Relaxed structures from a DFT study of the reaction GaCH3(g) → GaCH3* (adsorption of a growth species) on clean GaAs(001)-c(4×4)α

They can include metastable forms and reference structures, such as a clean host or a free molecule. Learned potentials proposed many of the starting structures, and made any amorphous part.

A slab (As35Ga27H12), relaxed in r2SCAN+rVV10 with the first 28 atoms held:
74
Lattice="11.2954 0 0 0 11.2954 0 0 0 27.5" pbc="T T F"
H 0.589 0.589 6
H 6.237 0.589 6
H 2.235 2.235 6
H 7.882 2.235 6
H 5.058 5.058 6
H 10.706 5.058 6
H 0.589 6.237 6
H 6.237 6.237 6
H 2.235 7.882 6
H 7.882 7.882 6
H 5.058 10.706 6
H 10.706 10.706 6
As 1.412 1.412 6.994
As 7.06 1.412 6.994
As 4.236 4.236 6.994
As 9.883 4.236 6.994
As 1.412 7.06 6.994
As 7.06 7.06 6.994
As 4.236 9.883 6.994
As 9.883 9.883 6.994
Ga 2.824 0 8.406
Ga 8.472 0 8.406
Ga 0 2.824 8.406
Ga 5.648 2.824 8.406
Ga 2.824 5.648 8.406
Ga 8.472 5.648 8.406
Ga 0 8.472 8.406
Ga 5.648 8.472 8.406
As 9.876 1.436 9.814
As 4.233 1.459 9.821
As 1.459 4.233 9.821
As 7.096 4.206 9.813
As 4.206 7.096 9.813
As 9.884 7.107 9.823
As 1.436 9.876 9.814
As 7.107 9.884 9.823
Ga 0.027 0.027 11.222
Ga 5.698 0.052 11.207
Ga 5.62 5.62 11.169
Ga 0.051 5.699 11.207
Ga 2.904 2.904 11.273
Ga 8.552 2.88 11.256
Ga 2.88 8.552 11.256
Ga 8.6 8.599 11.264
As 7.087 7.086 12.455
As 1.463 1.463 12.596
As 10.019 4.232 12.63
As 4.232 10.019 12.63
As 7.127 1.46 12.658
As 1.46 7.127 12.658
As 4.276 4.276 12.757
As 9.975 9.975 12.767
Ga 8.477 5.655 13.821
Ga 5.655 8.477 13.821
Ga 2.838 0.157 14.124
Ga 5.638 2.734 14.129
Ga 0.157 2.838 14.124
Ga 2.733 5.638 14.129
Ga 8.664 0.263 14.164
Ga 0.263 8.665 14.165
As 9.862 7.102 15.255
As 7.101 9.863 15.255
As 7.138 4.303 15.462
As 4.303 7.138 15.462
As 10.175 1.401 15.712
As 4.233 1.467 15.675
As 1.467 4.233 15.675
As 1.401 10.175 15.712
Ga 9.348 3.591 16.141
Ga 3.591 9.348 16.14
Ga 6.506 6.506 16.161
As 10.894 5.427 16.791
As 8.2 8.2 16.772
As 5.427 10.895 16.79

A slab (As35CGa28H15), relaxed in r2SCAN+rVV10 with the first 28 atoms held:
79
Lattice="11.2954 0 0 0 11.2954 0 0 0 27.5" pbc="T T F"
H 0.589 0.589 6
H 6.237 0.589 6
H 2.235 2.235 6
H 7.882 2.235 6
H 5.058 5.058 6
H 10.706 5.058 6
H 0.589 6.237 6
H 6.237 6.237 6
H 2.235 7.882 6
H 7.882 7.882 6
H 5.058 10.706 6
H 10.706 10.706 6
As 1.412 1.412 6.994
As 7.06 1.412 6.994
As 4.236 4.236 6.994
As 9.883 4.236 6.994
As 1.412 7.06 6.994
As 7.06 7.06 6.994
As 4.236 9.883 6.994
As 9.883 9.883 6.994
Ga 2.824 0 8.406
Ga 8.472 0 8.406
Ga 0 2.824 8.406
Ga 5.648 2.824 8.406
Ga 2.824 5.648 8.406
Ga 8.472 5.648 8.406
Ga 0 8.472 8.406
Ga 5.648 8.472 8.406
As 4.246 1.44 9.816
As 9.871 1.435 9.834
As 1.453 4.23 9.815
As 7.106 4.2 9.805
As 4.214 7.109 9.807
As 9.868 7.117 9.824
As 1.429 9.877 9.808
As 7.11 9.888 9.831
Ga 5.679 5.666 11.137
Ga 5.713 0.053 11.231
Ga 2.897 2.875 11.238
Ga 0.037 5.697 11.189
Ga 2.887 8.572 11.244
Ga -0.001 11.281 11.238
Ga 8.531 2.877 11.283
Ga 8.588 8.606 11.293
As 7.119 7.085 12.513
As 1.489 1.395 12.569
As 4.312 4.289 12.629
As 9.965 4.281 12.633
As 1.424 7.169 12.602
As 4.255 10.004 12.647
As 7.098 1.477 12.722
As 9.968 9.933 12.832
Ga 2.815 5.693 13.911
Ga 5.633 8.433 13.866
Ga 0.04 2.728 13.969
Ga 8.622 5.824 13.972
Ga 5.613 2.875 14.13
Ga 2.865 0.12 14.152
Ga 8.627 0.227 14.208
Ga 0.205 8.527 14.268
As 1.407 4.27 15.327
As 4.232 7.02 15.412
As 7.012 9.819 15.387
As 7.154 4.387 15.493
As 4.382 1.417 15.623
As 9.895 7.16 15.572
As 10.166 1.401 15.702
As 1.453 10.119 15.716
Ga 9.347 3.601 16.135
Ga 3.565 9.164 16.246
Ga 6.395 6.513 16.316
Ga 2.561 2.581 16.615
As 11.005 5.345 16.771
As 5.561 10.23 17.287
As 7.395 8.475 17.384
H 1.585 1.078 18.385
C 1.862 2.134 18.383
H 0.992 2.737 18.637
H 2.643 2.289 19.13

A slab (As35CGa28H15), relaxed in r2SCAN+rVV10 with the first 28 atoms held:
79
Lattice="11.2954 0 0 0 11.2954 0 0 0 27.5" pbc="T T F"
H 0.589 0.589 6
H 6.237 0.589 6
H 2.235 2.235 6
H 7.882 2.235 6
H 5.058 5.058 6
H 10.706 5.058 6
H 0.589 6.237 6
H 6.237 6.237 6
H 2.235 7.882 6
H 7.882 7.882 6
H 5.058 10.706 6
H 10.706 10.706 6
As 1.412 1.412 6.994
As 7.06 1.412 6.994
As 4.236 4.236 6.994
As 9.883 4.236 6.994
As 1.412 7.06 6.994
As 7.06 7.06 6.994
As 4.236 9.883 6.994
As 9.883 9.883 6.994
Ga 2.824 0 8.406
Ga 8.472 0 8.406
Ga 0 2.824 8.406
Ga 5.648 2.824 8.406
Ga 2.824 5.648 8.406
Ga 8.472 5.648 8.406
Ga 0 8.472 8.406
Ga 5.648 8.472 8.406
As 4.225 1.456 9.819
As 9.868 1.456 9.821
As 1.456 4.226 9.819
As 7.09 4.222 9.809
As 4.222 7.09 9.809
As 9.885 7.095 9.819
As 1.456 9.868 9.821
As 7.095 9.885 9.819
Ga 0.023 0.023 11.194
Ga 5.671 0.037 11.21
Ga 5.607 5.607 11.195
Ga 0.037 5.671 11.21
Ga 8.578 8.579 11.241
Ga 2.928 2.928 11.273
Ga 8.558 2.933 11.263
Ga 2.933 8.558 11.263
As 7.079 7.079 12.459
As 1.467 1.467 12.553
As 7.068 1.522 12.583
As 1.522 7.068 12.583
As 9.964 4.298 12.714
As 4.298 9.964 12.714
As 9.957 9.957 12.718
As 4.275 4.275 12.798
Ga 8.517 0.221 13.995
Ga 8.371 5.718 13.963
Ga 5.718 8.371 13.963
Ga 0.221 8.517 13.996
Ga 2.884 0.21 14.07
Ga 0.209 2.883 14.07
Ga 5.699 2.777 14.191
Ga 2.777 5.698 14.192
As 9.901 7.166 15.288
As 7.166 9.9 15.288
As 10.006 1.443 15.486
As 1.443 10.007 15.486
As 7.018 4.414 15.56
As 4.413 7.019 15.56
As 4.227 1.466 15.681
As 1.466 4.227 15.681
Ga 9.199 3.634 16.155
Ga 3.633 9.199 16.155
As 10.877 5.394 16.783
As 8.894 8.894 16.778
Ga 10.755 10.755 16.842
As 5.393 10.878 16.783
Ga 6.46 6.461 17.215
C 11.149 11.151 18.725
H 0.615 0.634 18.779
H 10.246 0.2 19.232
H 0.219 10.255 19.228

A slab (As35CGa28H15), relaxed in r2SCAN+rVV10 with the first 28 atoms held:
79
Lattice="11.2954 0 0 0 11.2954 0 0 0 27.5" pbc="T T F"
H 0.589 0.589 6
H 6.237 0.589 6
H 2.235 2.235 6
H 7.882 2.235 6
H 5.058 5.058 6
H 10.706 5.058 6
H 0.589 6.237 6
H 6.237 6.237 6
H 2.235 7.882 6
H 7.882 7.882 6
H 5.058 10.706 6
H 10.706 10.706 6
As 1.412 1.412 6.994
As 7.06 1.412 6.994
As 4.236 4.236 6.994
As 9.883 4.236 6.994
As 1.412 7.06 6.994
As 7.06 7.06 6.994
As 4.236 9.883 6.994
As 9.883 9.883 6.994
Ga 2.824 0 8.406
Ga 8.472 0 8.406
Ga 0 2.824 8.406
Ga 5.648 2.824 8.406
Ga 2.824 5.648 8.406
Ga 8.472 5.648 8.406
Ga 0 8.472 8.406
Ga 5.648 8.472 8.406
As 9.876 1.433 9.807
As 4.235 1.459 9.82
As 1.468 4.222 9.815
As 7.081 4.225 9.811
As 4.197 7.11 9.817
As 9.893 7.099 9.845
As 1.442 9.866 9.809
As 7.111 9.878 9.817
Ga 5.708 0.05 11.195
Ga 8.541 2.888 11.225
Ga 5.614 5.647 11.179
Ga 0.102 5.698 11.215
Ga 0.011 11.288 11.2
Ga 2.905 2.901 11.277
Ga 2.893 8.578 11.281
Ga 8.571 8.581 11.281
As 7.027 7.127 12.512
As 1.46 1.41 12.57
As 7.147 1.452 12.634
As 10 4.248 12.591
As 4.267 10.04 12.642
As 4.267 4.29 12.746
As 1.504 7.127 12.692
As 9.96 9.959 12.767
Ga 8.456 5.657 13.799
Ga 11.285 2.668 13.999
Ga 5.611 8.511 14.004
Ga 2.766 0.066 14.135
Ga 5.733 2.815 14.075
Ga 8.658 0.252 14.167
Ga 2.86 5.724 14.2
Ga 0.242 8.646 14.161
As 9.804 7.096 15.272
As 7.099 9.963 15.287
As 1.257 4.238 15.358
As 7.112 4.373 15.426
As 4.248 1.507 15.542
As 10.152 1.358 15.723
As 1.601 9.903 15.727
Ga 3.809 8.844 15.859
Ga 6.147 6.594 15.996
Ga 9.268 3.552 16.082
As 3.836 6.136 16.446
As 8.024 8.131 16.733
As 10.845 5.361 16.771
As 5.334 10.845 16.802
Ga 3.103 3.596 16.91
H 2.333 2.116 18.817
C 2.9 3.047 18.779
H 3.88 2.885 19.226
H 2.373 3.822 19.336

A slab (As35CGa28H15), relaxed in r2SCAN+rVV10 with the first 28 atoms held:
79
Lattice="11.2954 0 0 0 11.2954 0 0 0 27.5" pbc="T T F"
H 0.589 0.589 6
H 6.237 0.589 6
H 2.235 2.235 6
H 7.882 2.235 6
H 5.058 5.058 6
H 10.706 5.058 6
H 0.589 6.237 6
H 6.237 6.237 6
H 2.235 7.882 6
H 7.882 7.882 6
H 5.058 10.706 6
H 10.706 10.706 6
As 1.412 1.412 6.994
As 7.06 1.412 6.994
As 4.236 4.236 6.994
As 9.883 4.236 6.994
As 1.412 7.06 6.994
As 7.06 7.06 6.994
As 4.236 9.883 6.994
As 9.883 9.883 6.994
Ga 2.824 0 8.406
Ga 8.472 0 8.406
Ga 0 2.824 8.406
Ga 5.648 2.824 8.406
Ga 2.824 5.648 8.406
Ga 8.472 5.648 8.406
Ga 0 8.472 8.406
Ga 5.648 8.472 8.406
As 9.878 1.434 9.812
As 4.231 1.461 9.82
As 1.463 4.232 9.823
As 7.095 4.206 9.814
As 4.206 7.096 9.816
As 9.885 7.103 9.819
As 1.435 9.878 9.815
As 7.104 9.885 9.821
Ga 0.035 0.037 11.226
Ga 5.692 0.051 11.203
Ga 5.622 5.622 11.176
Ga 0.052 5.696 11.204
Ga 2.909 2.905 11.281
Ga 8.55 2.874 11.251
Ga 2.876 8.552 11.258
Ga 8.596 8.593 11.254
As 7.092 7.088 12.459
As 1.451 1.485 12.611
As 10.006 4.237 12.619
As 4.223 10.026 12.632
As 7.122 1.456 12.653
As 1.455 7.127 12.662
As 9.982 9.959 12.747
As 4.284 4.277 12.767
Ga 8.483 5.649 13.827
Ga 5.645 8.475 13.811
Ga 2.831 0.173 14.127
Ga 8.645 0.212 14.131
Ga 5.656 2.737 14.143
Ga 0.135 2.898 14.128
Ga 2.729 5.637 14.132
Ga 0.258 8.667 14.172
As 9.869 7.093 15.252
As 7.094 9.845 15.255
As 7.176 4.309 15.446
As 4.29 7.147 15.456
As 10.134 1.426 15.616
As 4.24 1.471 15.682
As 1.46 4.239 15.688
As 1.389 10.196 15.72
Ga 3.576 9.352 16.141
Ga 6.481 6.478 16.154
Ga 9.252 3.648 16.527
As 10.933 5.474 16.815
As 8.187 8.171 16.76
As 5.43 10.893 16.788
Ga 9.121 1.85 18.075
H 8.508 10.709 18.334
C 9.084 0.106 18.949
H 10.107 11.027 19.024
H 8.637 0.173 19.941

A slab (As35CGa28H15), relaxed in r2SCAN+rVV10 with the first 28 atoms held:
79
Lattice="11.2954 0 0 0 11.2954 0 0 0 27.5" pbc="T T F"
H 0.589 0.589 6
H 6.237 0.589 6
H 2.235 2.235 6
H 7.882 2.235 6
H 5.058 5.058 6
H 10.706 5.058 6
H 0.589 6.237 6
H 6.237 6.237 6
H 2.235 7.882 6
H 7.882 7.882 6
H 5.058 10.706 6
H 10.706 10.706 6
As 1.412 1.412 6.994
As 7.06 1.412 6.994
As 4.236 4.236 6.994
As 9.883 4.236 6.994
As 1.412 7.06 6.994
As 7.06 7.06 6.994
As 4.236 9.883 6.994
As 9.883 9.883 6.994
Ga 2.824 0 8.406
Ga 8.472 0 8.406
Ga 0 2.824 8.406
Ga 5.648 2.824 8.406
Ga 2.824 5.648 8.406
Ga 8.472 5.648 8.406
Ga 0 8.472 8.406
Ga 5.648 8.472 8.406
As 9.875 1.436 9.816
As 4.234 1.458 9.822
As 1.462 4.231 9.818
As 7.098 4.202 9.814
As 4.204 7.097 9.813
As 9.884 7.106 9.818
As 1.439 9.876 9.816
As 7.102 9.89 9.822
Ga 0.025 0.024 11.222
Ga 5.698 0.056 11.217
Ga 5.611 5.61 11.165
Ga 0.05 5.695 11.198
Ga 2.904 2.902 11.273
Ga 8.558 2.883 11.265
Ga 2.89 8.559 11.262
Ga 8.596 8.6 11.251
As 7.092 7.073 12.429
As 1.462 1.459 12.595
As 10.026 4.24 12.635
As 1.449 7.135 12.642
As 7.125 1.467 12.67
As 4.249 10.011 12.652
As 4.267 4.273 12.761
As 9.963 9.971 12.762
Ga 8.469 5.665 13.815
Ga 5.719 8.471 13.818
Ga 2.839 0.161 14.127
Ga 5.636 2.739 14.149
Ga 0.156 2.835 14.123
Ga 2.713 5.653 14.114
Ga 8.661 0.259 14.167
Ga 0.247 8.657 14.155
As 9.855 7.096 15.246
As 7.114 9.843 15.277
As 7.143 4.349 15.423
As 4.351 7.105 15.396
As 10.179 1.393 15.711
As 4.234 1.459 15.694
As 1.466 4.238 15.67
As 1.387 10.167 15.702
Ga 9.309 3.569 16.122
Ga 3.564 9.3 16.063
Ga 6.552 6.396 16.586
As 10.869 5.406 16.773
As 8.245 8.21 16.792
As 5.393 10.842 16.779
Ga 4.658 6.204 18.007
H 2.239 6.918 18.41
H 2.477 5.186 18.684
C 2.904 6.177 18.854
H 3 6.35 19.926
